Relaxed structures: Fm-3m LaSe(100) on P4/nmm CaHI(001)

8 cells of LaSe(100) on 9 of CaHI(001), with [010] along [100]; the film is strained by −1.1% and −1.1% in the plane and +0.5% along its normal. The learned potential PET-MAD placed the film on the substrate, for up to three pairs of terminations. DFT then relaxed up to 6 Å on each side of the interface, with the rest of the substrate held and the rest of the film rigid, and the same atoms of each slab alone.

The interface (54 Ca, 54 H, 54 I, 32 La and 32 Se atoms), relaxed in r2SCAN+rVV10:
226
Lattice="12.0348 0 0 0 12.0348 0 0 0 50.4" pbc="T T F"
I 2.009 -0.001 7.291
I 6.02 -0.001 7.291
I 10.032 -0.001 7.291
I 2.009 4.011 7.291
I 6.02 4.011 7.291
I 10.032 4.011 7.291
I 2.009 8.022 7.291
I 6.02 8.022 7.291
I 10.032 8.022 7.291
Ca 0.002 2.004 8.883
Ca 4.013 2.004 8.883
Ca 8.025 2.004 8.883
Ca 0.002 6.016 8.883
Ca 4.013 6.016 8.883
Ca 8.025 6.016 8.883
Ca 0.002 10.027 8.883
Ca 4.013 10.027 8.883
Ca 8.025 10.027 8.883
H 0.002 0 10.096
H 4.014 0 10.096
H 8.025 0 10.096
H 2.004 2.005 10.096
H 6.016 2.005 10.096
H 10.027 2.005 10.096
H 0.002 4.011 10.096
H 4.014 4.011 10.096
H 8.025 4.011 10.096
H 2.004 6.017 10.096
H 6.016 6.017 10.096
H 10.027 6.017 10.096
H 0.002 8.023 10.096
H 4.014 8.023 10.096
H 8.025 8.023 10.096
H 2.004 10.028 10.096
H 6.016 10.028 10.096
H 10.027 10.028 10.096
Ca 2.006 0 11.308
Ca 6.017 0 11.308
Ca 10.029 0 11.308
Ca 2.006 4.012 11.308
Ca 6.017 4.012 11.308
Ca 10.029 4.012 11.308
Ca 2.006 8.023 11.308
Ca 6.017 8.023 11.308
Ca 10.029 8.023 11.308
I 0 2.006 12.88
I 4.012 2.006 12.88
I 8.023 2.006 12.88
I 0 6.017 12.88
I 4.012 6.017 12.88
I 8.023 6.017 12.88
I 0 10.029 12.88
I 4.012 10.029 12.88
I 8.023 10.029 12.88
I 2.006 0 16.065
I 6.017 0 16.065
I 10.029 0 16.065
I 2.006 4.012 16.065
I 6.017 4.012 16.065
I 10.029 4.012 16.065
I 2.006 8.023 16.065
I 6.017 8.023 16.065
I 10.029 8.023 16.065
Ca 0 2.006 17.637
Ca 4.012 2.006 17.637
Ca 8.023 2.006 17.637
Ca 0 6.017 17.637
Ca 4.012 6.017 17.637
Ca 8.023 6.017 17.637
Ca 0 10.029 17.637
Ca 4.012 10.029 17.637
Ca 8.023 10.029 17.637
H 0 0 18.851
H 4.012 0 18.851
H 8.023 0 18.851
H 2.006 2.006 18.851
H 6.017 2.006 18.851
H 10.029 2.006 18.851
H 0 4.012 18.851
H 4.012 4.012 18.851
H 8.023 4.012 18.851
H 2.006 6.017 18.851
H 6.017 6.017 18.851
H 10.029 6.017 18.851
H 0 8.023 18.851
H 4.012 8.023 18.851
H 8.023 8.023 18.851
H 2.006 10.029 18.851
H 6.017 10.029 18.851
H 10.029 10.029 18.851
Ca 2.006 0 20.066
Ca 6.017 0 20.066
Ca 10.029 0 20.066
Ca 2.006 4.012 20.066
Ca 6.017 4.012 20.066
Ca 10.029 4.012 20.066
Ca 2.006 8.023 20.066
Ca 6.017 8.023 20.066
Ca 10.029 8.023 20.066
I 0 2.006 21.638
I 4.012 2.006 21.638
I 8.023 2.006 21.638
I 0 6.017 21.638
I 4.012 6.017 21.638
I 8.023 6.017 21.638
I 0 10.029 21.638
I 4.012 10.029 21.638
I 8.023 10.029 21.638
I 2.006 0 24.823
I 6.017 0 24.823
I 10.029 0 24.823
I 2.006 4.012 24.823
I 6.017 4.012 24.823
I 10.029 4.012 24.823
I 2.006 8.023 24.823
I 6.017 8.023 24.823
I 10.029 8.023 24.823
Ca 4.01 2.005 26.411
Ca 8.023 2.006 26.365
Ca 12.033 2.006 26.359
Ca 0.001 6.016 26.382
Ca 4.011 6.017 26.362
Ca 8.022 6.016 26.378
Ca 0.001 10.03 26.385
Ca 4.011 10.028 26.36
Ca 8.022 10.03 26.379
H 8.029 0.006 27.595
H 12.026 0.013 27.597
H 1.976 2.006 27.577
H 6.041 2.005 27.571
H 10.028 2.007 27.626
H 4.011 4.037 27.573
H 8.03 4.006 27.598
H 12.025 4.001 27.601
H 2.016 6.023 27.593
H 6.011 6.026 27.602
H 10.025 6.009 27.583
H 0.007 8.021 27.574
H 4.016 8.023 27.626
H 8.013 8.022 27.587
H 2.018 10.022 27.592
H 6.01 10.019 27.604
H 10.024 10.036 27.578
H 4.011 12.006 27.575
Ca 2.002 4.016 28.777
Ca 6.02 4.014 28.775
Ca 10.026 4.015 28.796
Ca 2.004 8.022 28.789
Ca 6.022 8.022 28.798
Ca 10.028 8.023 28.759
Ca 2.001 12.03 28.777
Ca 6.021 12.03 28.776
Ca 10.026 12.032 28.792
I 4.013 2.006 30.218
I 12.022 6.046 30.349
I 12.018 10.004 30.332
I 0.029 2.004 30.444
I 7.971 2.005 30.424
I 4.009 5.972 30.433
I 8.045 6.03 30.38
I 8.05 10.017 30.373
I 4.008 10.065 30.44
Se 9.826 7.957 33.723
Se 9.83 1.938 33.823
Se 0.803 4.938 33.822
Se 6.805 4.939 33.8
Se 3.804 7.959 33.82
Se 0.803 10.972 33.827
Se 6.805 10.972 33.809
Se 3.807 1.939 33.853
La 0.789 1.939 33.983
La 6.831 1.94 33.975
La 3.809 4.961 33.979
La 9.816 4.964 34.009
La 0.782 7.954 33.996
La 6.831 7.954 34.017
La 9.816 10.948 34.002
La 3.809 10.954 33.982
La 3.804 1.938 36.924
Se 6.813 1.938 36.945
La 9.824 1.938 36.913
La 0.796 4.946 36.915
Se 3.806 4.947 36.948
La 6.815 4.949 36.905
Se 0.797 7.956 36.949
La 3.806 7.956 36.912
La 9.82 7.955 36.876
La 0.797 10.965 36.916
La 6.816 10.962 36.91
Se 0.797 1.938 36.954
Se 9.824 4.945 36.957
Se 6.811 7.956 36.961
Se 3.807 10.965 36.951
Se 9.824 10.965 36.954
Se 3.805 1.938 39.949
Se 9.822 1.938 39.949
Se 0.796 4.946 39.949
Se 6.813 4.946 39.949
Se 3.805 7.955 39.949
Se 9.822 7.955 39.949
Se 0.796 10.964 39.949
Se 6.813 10.964 39.949
La 0.797 1.938 39.998
La 6.814 1.938 39.998
La 3.806 4.947 39.998
La 9.823 4.947 39.998
La 0.797 7.956 39.998
La 6.814 7.956 39.998
La 3.806 10.964 39.998
La 9.823 10.964 39.998
La 3.801 1.943 42.858
La 9.819 1.943 42.858
La 0.792 4.952 42.858
La 6.81 4.952 42.858
La 3.801 7.96 42.858
La 9.819 7.96 42.858
La 0.792 10.969 42.858
La 6.81 10.969 42.858
Se 0.793 1.943 43.168
Se 6.811 1.943 43.168
Se 3.802 4.952 43.168
Se 9.819 4.952 43.168
Se 0.793 7.96 43.168
Se 6.811 7.96 43.168
Se 3.802 10.969 43.168
Se 9.819 10.969 43.168

The strained slab of Fm-3m LaSe(100) alone (32 La and 32 Se atoms), relaxed in r2SCAN+rVV10:
64
Lattice="12.0348 0 0 0 12.0348 0 0 0 23.04" pbc="T T F"
Se 3.802 1.939 6.788
Se 9.819 1.939 6.789
Se 0.793 4.947 6.789
Se 6.811 4.947 6.788
Se 3.802 7.956 6.789
Se 9.819 7.956 6.788
Se 0.793 10.965 6.788
Se 6.811 10.965 6.788
La 0.793 1.938 7.115
La 6.811 1.938 7.115
La 3.802 4.947 7.115
La 9.819 4.947 7.115
La 0.793 7.956 7.115
La 6.811 7.956 7.115
La 3.802 10.965 7.115
La 9.819 10.964 7.115
La 3.803 1.936 9.94
La 9.821 1.936 9.94
La 0.794 4.945 9.94
La 6.812 4.945 9.94
La 3.803 7.953 9.94
La 9.82 7.953 9.94
La 0.794 10.962 9.94
La 6.812 10.962 9.94
Se 0.795 1.936 10.044
Se 6.812 1.936 10.044
Se 3.803 4.945 10.044
Se 9.821 4.945 10.044
Se 0.795 7.953 10.044
Se 6.812 7.953 10.044
Se 3.804 10.962 10.044
Se 9.821 10.962 10.044
Se 3.804 1.933 13.008
Se 9.822 1.933 13.008
Se 0.796 4.942 13.008
Se 6.813 4.942 13.008
Se 3.804 7.951 13.008
Se 9.822 7.951 13.008
Se 0.796 10.959 13.008
Se 6.813 10.959 13.008
La 0.797 1.934 13.057
La 6.814 1.934 13.057
La 3.805 4.943 13.057
La 9.823 4.943 13.057
La 0.797 7.951 13.057
La 6.814 7.951 13.057
La 3.805 10.96 13.057
La 9.823 10.96 13.057
La 3.801 1.939 15.917
La 9.818 1.939 15.917
La 0.792 4.947 15.917
La 6.81 4.947 15.917
La 3.801 7.956 15.917
La 9.818 7.956 15.917
La 0.792 10.965 15.917
La 6.81 10.965 15.917
Se 0.793 1.939 16.227
Se 6.811 1.939 16.227
Se 3.802 4.947 16.227
Se 9.819 4.947 16.227
Se 0.793 7.956 16.227
Se 6.811 7.956 16.227
Se 3.802 10.965 16.227
Se 9.819 10.965 16.227
